Relaxed structures: SnV on amorphous ZrO2

The learned potential PET-MAD made the oxide and the electrode by melting and quenching. DFT then relaxed the atoms toward forces of 0.1 eV/Å.

A periodic stack of oxide and electrode (O84Sn30V29Zr42), relaxed in r2SCAN:
185
Lattice="10.5 0 0 0 10.5 0 0 0 26.5936" pbc="T T T"
Zr 6.367 8.853 0.055
Zr 3.882 0.448 0.246
Zr 7.713 2.225 0.332
Zr 3.478 3.825 0.595
O 6.861 0.374 0.805
O 7.331 4.259 0.929
O 1.652 2.955 0.962
O 10.068 5.346 1.022
O 5.804 7.03 1.119
O 2.045 0.289 1.196
O 9.604 2.867 1.167
Zr 9.51 7.268 1.156
O 4.667 9.332 1.275
O 2.321 7.841 1.483
O 7.943 8.671 1.501
O 4.492 2.017 1.576
O 10.173 0.372 1.774
O 3.734 5.234 2.008
Zr 4.096 7.466 2.226
Zr 8.19 10.424 2.407
Zr 0.755 2.115 2.526
O 7.588 2.072 2.527
Zr 8.663 4.312 2.551
Zr 1.515 9.346 2.569
O 10.38 8.213 2.793
O 8.593 6.371 2.886
Zr 5.59 1.651 3.375
O 2.445 3.009 3.567
O 10.286 3.538 3.59
O 6.529 10.311 3.619
O 3.177 8.859 3.676
O 1.218 0.534 3.929
O 5.522 3.573 4.019
Zr 3.665 4.677 4.084
O 4.846 6.598 4.057
O 9.009 9.938 4.341
Zr 9.222 7.609 4.44
O 4.056 0.909 4.632
O 8.095 4.265 4.572
O 2.175 5.879 4.573
O 6.645 1.621 5.434
Zr 2.512 2.07 5.394
O 10.027 6.109 5.406
O 7.441 7.944 5.364
O 0.537 8.501 5.538
Zr 3.502 9.573 5.541
Zr 7.253 10.196 5.636
Zr 9.975 4.013 5.674
Zr 0.057 0.047 5.784
O 0.437 2.166 5.827
Zr 6.662 3.63 5.838
Zr 5.534 7.168 5.834
O 3.556 3.636 5.859
O 5.412 9.336 6.139
Zr 1.491 6.721 6.185
O 3.433 7.624 6.275
O 2.139 0.208 6.464
O 5.928 5.388 6.485
O 8.876 0.04 6.798
O 8.501 3.469 6.935
O 0.991 4.819 6.945
V 9.077 3.65 8.709
V 0.643 4.742 8.786
Sn 5.545 2.511 8.987
Sn 9.158 6.512 9.213
Sn 3.329 5.177 9.303
Sn 1.512 7.809 9.344
Sn 6.183 10.018 9.592
Sn 0.648 2.166 9.711
Sn 5.532 7.161 9.751
Sn 9.372 9.204 10.205
V 3.17 2.684 10.304
Sn 7.081 4.744 10.31
Sn 8.273 1.912 10.73
Sn 3.28 10.306 10.926
V 9.739 4.432 11.133
V 4.675 4.014 11.444
V 0.377 6.62 11.72
V 5.774 1.424 11.792
V 1.766 4.347 11.945
Sn 3.27 6.755 11.923
V 7.45 9.869 12.074
V 5.405 8.8 12.182
V 8.518 6.962 12.274
Sn 0.478 9.43 12.768
V 7.939 4.073 12.903
Sn 3.251 2.188 12.97
Sn 10.413 2.48 12.995
Sn 6.032 5.953 13.075
V 5.774 3.146 13.723
V 10.153 5.183 13.652
V 5.204 0.388 13.925
Sn 7.75 1.295 13.949
V 3.662 4.794 13.979
Sn 3.21 9.079 14.031
V 1.833 6.386 14.296
V 9.754 7.509 14.295
Sn 7.083 8.563 14.419
V 1.585 3.622 14.78
V 10.268 0.597 14.895
V 7.987 6.021 15.136
V 4.643 7.004 15.075
V 2.129 0.954 15.225
V 8.692 3.588 15.161
V 4.126 2.638 15.541
V 5.911 4.707 15.606
V 6.396 2.383 16.121
Sn 1.052 8.916 16.155
Sn 0.056 5.497 16.488
Sn 4.979 0.066 16.668
Sn 3.22 5.088 16.695
Sn 0.294 2.259 17.055
Sn 8.878 8.179 17.09
Sn 8.404 0.692 17.215
Sn 6.252 6.759 17.493
Sn 3.615 8.107 17.489
Sn 7.83 4.285 17.746
Sn 2.971 1.851 17.932
V 5.144 3.503 18.283
V 6.376 1.816 18.788
O 1.911 6.771 19.719
O 0.883 3.899 19.913
O 4.766 4.106 20.043
O 9.364 6.91 20.06
O 7.14 9.005 20.098
O 2.93 10.031 20.138
O 7.885 2.353 20.217
O 9.951 0.591 20.296
O 5.727 1.029 20.438
Zr 9.939 2.7 20.547
Zr 0.397 5.754 20.456
Zr 3.075 8.044 20.604
Zr 7.841 0.189 20.699
Zr 6.62 3.912 21.008
Zr 7.97 7.58 21.244
Zr 3.864 0.786 21.284
Zr 3.301 4.455 21.527
O 4.163 6.562 21.514
O 2.792 2.493 21.595
O 9.396 4.415 21.577
O 7.005 5.781 21.639
O 1.535 8.57 21.944
O 9.06 9.228 21.909
Zr 0.284 10.262 21.951
O 1.594 5.53 22.143
O 10.08 1.851 22.473
O 5.119 4.305 22.511
O 4.194 9.454 22.479
O 7.396 0.547 22.697
O 6.427 8.19 22.695
O 2.083 0.393 22.807
O 7.395 3.157 22.883
Zr 5.446 6.57 23.225
O 8.893 6.878 23.178
O 4.671 1.465 23.263
Zr 8.666 4.838 23.464
Zr 5.926 10.001 23.62
O 2.99 4.019 23.661
Zr 2.525 8.946 23.801
Zr 2.492 2.04 23.947
Zr 8.7 1.541 24.014
O 3.481 7.119 23.979
O 10.179 10.199 24.08
Zr 5.48 3.174 24.229
Zr 1.847 5.83 24.199
O 6.762 5.182 24.305
O 0.966 7.709 24.374
O 10.477 5.088 24.494
Zr 9.298 8.298 24.564
O 7.556 9.378 24.898
O 6.737 1.895 25.116
O 0.857 2.121 25.135
O 8.858 3.383 25.12
O 5.744 7.362 25.196
O 2.345 10.313 25.341
O 4.994 9.993 25.39
O 3.75 2.201 25.601
O 5.013 4.389 25.931
O 9.061 0.984 25.973
O 2.104 4.894 26.028
O 8.332 6.946 26.044
Zr 0.42 0.211 26.233
Zr 0.192 3.908 26.242
Zr 6.53 5.768 26.3
O 10.266 8.783 26.454

A periodic stack of oxide and electrode (O84Sn30V29Zr42), relaxed in r2SCAN:
185
Lattice="10.5 0 0 0 10.5 0 0 0 26.43" pbc="T T T"
Zr 6.486 6.5 0.05
Zr 2.537 6.002 0.062
Zr 7.924 2.824 0.168
O 0.669 1.464 0.338
O 6.038 2.023 0.629
Zr 2.248 2.777 0.699
O 4.51 6.592 0.733
O 8.449 0.967 0.828
O 6.705 4.584 0.975
O 2.536 8.101 1.111
O 8.159 6.976 1.179
O 6.6 9.316 1.166
O 0.451 6.35 1.428
O 9.468 9.364 1.654
O 3.677 1.747 1.819
Zr 5.586 0.478 1.943
Zr 5.076 3.713 1.868
O 2.715 4.583 1.866
Zr 9.194 5.299 1.944
Zr 10.113 0.975 2.094
O 8.92 3.096 2.101
Zr 0.656 8.164 2.35
O 1.297 2.32 2.645
O 6.096 7.159 2.737
Zr 4.09 7.74 2.702
O 1.213 10.2 2.671
Zr 7.692 8.463 2.788
O 4.109 9.745 2.776
O 5.816 2.316 3.116
O 7.018 10.392 3.344
Zr 2.742 0.865 3.53
O 10.364 4.566 3.576
O 2.156 7.628 3.629
O 9.535 7.696 3.643
Zr 1.839 4.195 3.728
O 5.029 4.654 3.695
O 7.841 5.053 3.669
O 9.557 1.252 4.013
Zr 8.784 3.223 4.265
O 3.159 2.765 4.379
Zr 6.29 6.127 4.676
O 4.444 7.151 4.66
O 7.203 8.302 4.798
O 4.66 0.735 4.886
Zr 5.127 2.958 5.099
O 7.171 2.115 5.345
O 2.313 5.256 5.256
Zr 6.94 0.064 5.359
O 1.846 0.558 5.381
Zr 2.48 7.211 5.646
Zr 9.148 7.896 5.744
O 10.096 2.922 5.798
O 8.915 10.014 5.886
Zr 10.43 0.977 5.987
O 0.566 7.668 5.964
O 5.974 4.604 6.099
O 7.942 6.364 6.236
O 3.263 8.778 6.638
Zr 3.748 0.193 6.655
O 5.782 9.972 6.901
O 4.291 2.222 7.14
Sn 7.085 5.252 7.869
Sn 5.557 8.159 8.1
Sn 9.957 4.326 8.178
Sn 2.419 4.987 8.256
Sn 1.538 0.581 8.761
Sn 9.219 1.587 8.914
V 3.62 2.696 8.877
Sn 9.847 8.969 9.039
V 1.267 2.993 9.914
Sn 1.741 7.175 9.898
Sn 3.921 9.644 9.857
Sn 7.127 8.847 10.534
Sn 5.295 3.967 10.756
Sn 10.303 5.172 11.037
V 2.88 1.514 11.053
Sn 6.077 1.27 11.178
V 0.091 0.641 11.318
V 2.712 4.553 11.288
V 9.093 2.378 11.571
V 9.669 7.992 11.592
V 1.797 9.258 11.583
Sn 4.072 7.259 12.012
Sn 7.53 5.793 12.167
V 8.228 0.164 12.492
V 1.215 3.159 12.52
V 1.266 6.866 12.715
V 4.27 10.154 12.66
V 4.016 2.498 13.075
V 1.964 0.592 13.198
V 6.869 3.088 13.241
V 7.707 8.358 13.176
V 5.262 5.005 13.401
V 10.445 9.212 13.454
V 10.095 1.455 13.751
V 9.657 6.698 13.844
Sn 9.484 4.027 13.929
V 2.581 8.632 14.006
V 6.132 0.787 14.074
Sn 2.659 5.139 14.213
Sn 5.397 8.571 14.672
V 3.829 0.304 15.039
V 5.075 3.269 15.101
V 7.229 5.124 15.113
Sn 2.025 2.433 15.19
V 0.847 7.471 15.263
Sn 8.506 10.264 15.273
V 7.681 2.552 15.433
V 1.095 10.242 15.417
Sn 8.425 7.463 16.152
Sn 4.999 5.955 16.367
Sn 5.718 1.167 16.918
Sn 9.35 4.604 16.873
Sn 3.017 8.426 16.98
Sn 9.974 1.585 17.072
Sn 1.626 5.573 17.166
V 6.603 3.776 17.312
Sn 10.301 8.963 17.706
Sn 2.686 0.714 17.79
Sn 3.703 3.538 17.752
O 7.249 3.644 19.31
O 5.696 6.92 19.576
O 7.366 10.248 19.601
Zr 6.625 1.609 20.021
O 3.24 5.273 20.06
Zr 5.207 5.077 20.218
O 1.317 7.383 20.181
O 4.907 2.874 20.388
O 0.286 3.495 20.529
O 8.085 8.087 20.487
Zr 6.03 8.653 20.471
O 0.447 10.447 20.527
Zr 1.357 5.446 20.638
O 5.202 0.234 20.745
Zr 8.7 3.903 20.806
Zr 2.151 9.072 20.843
O 8.685 1.748 20.885
Zr 8.993 9.959 20.898
O 9.643 5.72 20.981
O 4.013 8.275 21.302
Zr 0.898 1.793 21.52
O 7.109 5.205 21.528
O 2.551 0.495 21.702
Zr 4.246 1.665 21.927
O 2.593 2.957 21.947
O 6.569 2.398 22.13
Zr 8.416 6.921 22.068
O 4.721 5.415 22.275
O 6.448 7.893 22.417
O 9.641 8.559 22.382
O 7.528 10.306 22.416
O 1.913 5.575 22.6
O 1.877 8.279 22.678
O 10.102 0.888 22.924
O 8.622 3.787 22.985
Zr 3.542 6.979 22.962
Zr 8.069 1.6 23.335
Zr 6.266 4.314 23.277
O 4.881 0.528 23.65
O 0.728 3.057 23.571
O 4.518 3.125 23.625
Zr 2.644 3.946 23.812
Zr 6.166 9.377 23.801
O 9.725 6.394 23.89
Zr 0.333 8.238 24.015
O 4.346 8.308 24.368
Zr 9.938 4.428 24.522
O 3.507 5.644 24.68
O 6.684 5.603 24.71
O 1.786 9.984 24.696
Zr 0.635 1.174 24.761
O 6.76 2.828 24.754
O 7.255 0.312 24.904
O 2.592 2.02 25.095
O 9.277 2.317 25.059
O 9.874 9.648 25.135
Zr 4.89 1.834 25.294
O 1.728 7.396 25.263
O 7.08 8.213 25.258
O 1.387 4.395 25.709
Zr 3.142 9.119 25.774
Zr 8.226 9.631 26.285
O 4.447 0.018 26.357
O 4.07 3.545 26.397
O 9.123 4.588 26.356

A periodic stack of oxide and electrode (O84Sn30V29Zr42), relaxed in r2SCAN:
185
Lattice="10.5 0 0 0 10.5 0 0 0 27.188" pbc="T T T"
O 4.503 2.361 0.022
O 2.572 0.34 0.373
Zr 3.686 7.419 0.426
O 4.868 9.196 0.406
Zr 7 5.693 0.468
Zr 8.817 9.085 0.493
Zr 9.92 4.053 0.609
O 8.537 2.295 0.704
O 1.144 2.721 0.846
O 1.879 8.213 0.98
Zr 6.403 2.192 1.068
O 0.84 5.265 1.167
O 0.011 10.482 1.248
O 7.333 7.885 1.294
O 5.287 6.42 1.405
O 6.253 4.135 1.733
O 3.252 3.913 1.841
O 9.82 7.902 1.781
O 7.83 10.346 1.787
O 8.476 5.398 1.971
O 5.215 0.963 2.127
Zr 1.95 9.882 2.16
Zr 5.942 9.443 2.278
Zr 0.982 6.774 2.448
Zr 9.382 1.262 2.524
O 3.162 6.818 2.555
O 9.898 3.265 2.707
Zr 4.514 5.137 2.809
Zr 1.637 3.204 3.02
O 7.495 2.078 3.141
O 3.862 9.556 3.131
Zr 8.316 7.331 3.224
O 1.226 1.083 3.265
Zr 7.731 4.102 3.449
O 1.44 8.598 3.645
O 6.284 8.015 3.689
O 1.623 5.074 3.756
O 10.145 6.672 4.029
O 5.765 4.114 4.103
O 3.419 2.751 4.157
Zr 4.385 0.966 4.27
O 6.293 10.483 4.253
O 9.4 0.855 4.509
O 7.722 5.847 4.524
Zr 3.248 7.725 4.537
O 4.144 5.88 4.729
O 8.567 8.583 4.83
O 0.834 2.993 5.14
Zr 7.595 1.443 5.29
O 2.849 0.229 5.386
Zr 0.898 0.932 5.442
O 8.129 3.428 5.413
Zr 1.143 4.95 5.729
O 1.739 7.061 5.732
Zr 6.528 8.848 5.686
O 5.479 2.026 5.77
Zr 4.552 4.007 5.819
Zr 10.312 7.905 5.761
O 4.496 8.582 5.866
O 0.309 9.716 6.237
Zr 7.765 5.244 6.495
O 2.753 4.458 6.63
O 7.08 0.064 6.682
O 9.941 5.834 6.671
O 7.22 7.243 6.803
O 5.973 4.66 6.982
V 3.872 10.064 7.05
V 5.317 0.821 7.407
Sn 9.397 1.798 8.32
V 9.73 6.393 8.548
Sn 1.889 0.717 8.581
V 7.789 7.385 8.588
Sn 3.676 3.027 8.927
Sn 5.54 8.845 9.189
Sn 9.928 9.025 9.158
Sn 1.861 6.458 9.421
Sn 6.6 1.846 9.68
V 0.928 3.32 9.684
Sn 7.55 4.962 9.965
V 4.404 0.418 10.346
V 10.407 0.687 10.693
Sn 4.829 6.242 10.692
V 10.278 5.061 10.827
V 7.763 9.958 10.836
V 8.735 2.606 11.007
V 2.213 1.736 11.111
Sn 2.211 9.356 11.136
V 2.349 4.479 11.255
Sn 8.559 7.399 11.365
Sn 4.548 2.933 11.872
V 5.596 9.123 11.984
V 0.924 6.852 12.14
V 0.234 2.968 12.157
V 6.233 0.792 12.489
V 10.193 9.301 12.484
V 8.951 5.003 12.79
V 8.898 0.885 12.867
V 3.613 0.564 12.983
V 1.053 0.717 13.17
Sn 7.277 3.104 13.386
V 2.379 2.964 13.516
V 7.735 9.321 13.543
Sn 3.195 5.852 13.601
V 0.554 4.903 13.813
Sn 6.571 6.719 13.752
Sn 2.103 8.687 14.129
Sn 9.662 7.292 14.384
V 4.843 2.128 14.483
V 9.932 2.752 14.593
Sn 5.199 9.819 14.738
V 7.527 0.986 15.052
V 8.501 4.748 15.139
Sn 10.007 10.436 15.345
V 2.905 3.914 15.541
Sn 2.393 1.3 15.75
Sn 5.581 4.464 15.711
Sn 7.527 9.002 16.647
Sn 3.219 6.291 16.749
Sn 0.486 4.317 16.776
Sn 1.672 9.081 17.08
Sn 5.718 1.312 17.186
Sn 8.61 2.567 17.191
Sn 9.777 7.035 17.337
Sn 4.63 8.84 17.473
Sn 7.381 5.301 17.689
O 0.685 10.035 20.244
O 8.559 5.209 20.402
O 2.954 7.7 20.36
O 1.512 4.041 20.471
Zr 6.627 5.36 20.593
O 4.48 5.449 20.953
O 5.023 9.543 20.997
O 8.343 0.237 21.178
Zr 10.274 4.745 21.222
O 6.451 7.303 21.188
Zr 1.292 8.343 21.165
Zr 3.243 3.875 21.329
O 0.23 6.685 21.315
O 9.439 2.626 21.399
O 3.882 2.012 21.537
Zr 10.38 0.702 21.592
O 6.52 3.616 21.551
Zr 4.337 7.506 21.747
Zr 6.928 9.366 21.702
Zr 7.657 2.113 22.204
O 2.801 9.455 22.368
Zr 4.291 0.333 22.46
O 6.276 0.637 22.668
O 1.187 1.771 22.747
O 0.271 9.49 22.775
O 2.624 7.127 23.11
O 2.617 4.276 23.17
O 8.096 8.641 23.227
O 10.181 4.526 23.289
O 5.452 8.677 23.301
O 5.134 6.097 23.653
O 8.905 0.962 23.819
O 7.26 2.932 24.076
Zr 1.099 3.183 24.082
O 7.867 5.897 24.068
Zr 2.209 8.942 24.25
Zr 6.733 7.569 24.403
Zr 9.511 9.524 24.452
O 3.788 0.027 24.628
Zr 3.205 5.831 24.641
Zr 6.19 4.559 24.699
O 0.235 7.739 24.717
Zr 9.901 5.946 24.793
O 4.302 4.099 25.188
O 0.974 10.214 25.23
O 1.28 5.026 25.304
Zr 8.156 1.911 25.62
O 2.148 2.278 25.627
O 3.263 7.821 25.574
O 10.067 2.792 25.818
O 8.199 8.385 25.798
O 6.103 6.39 26.011
O 9.242 0.189 26.269
Zr 4.354 0.429 26.511
O 6.48 0.965 26.496
O 6.982 3.836 26.483
O 9.085 5.517 26.598
Zr 0.743 1.065 26.683
O 3.297 5.635 26.833
Zr 2.977 3.64 26.981
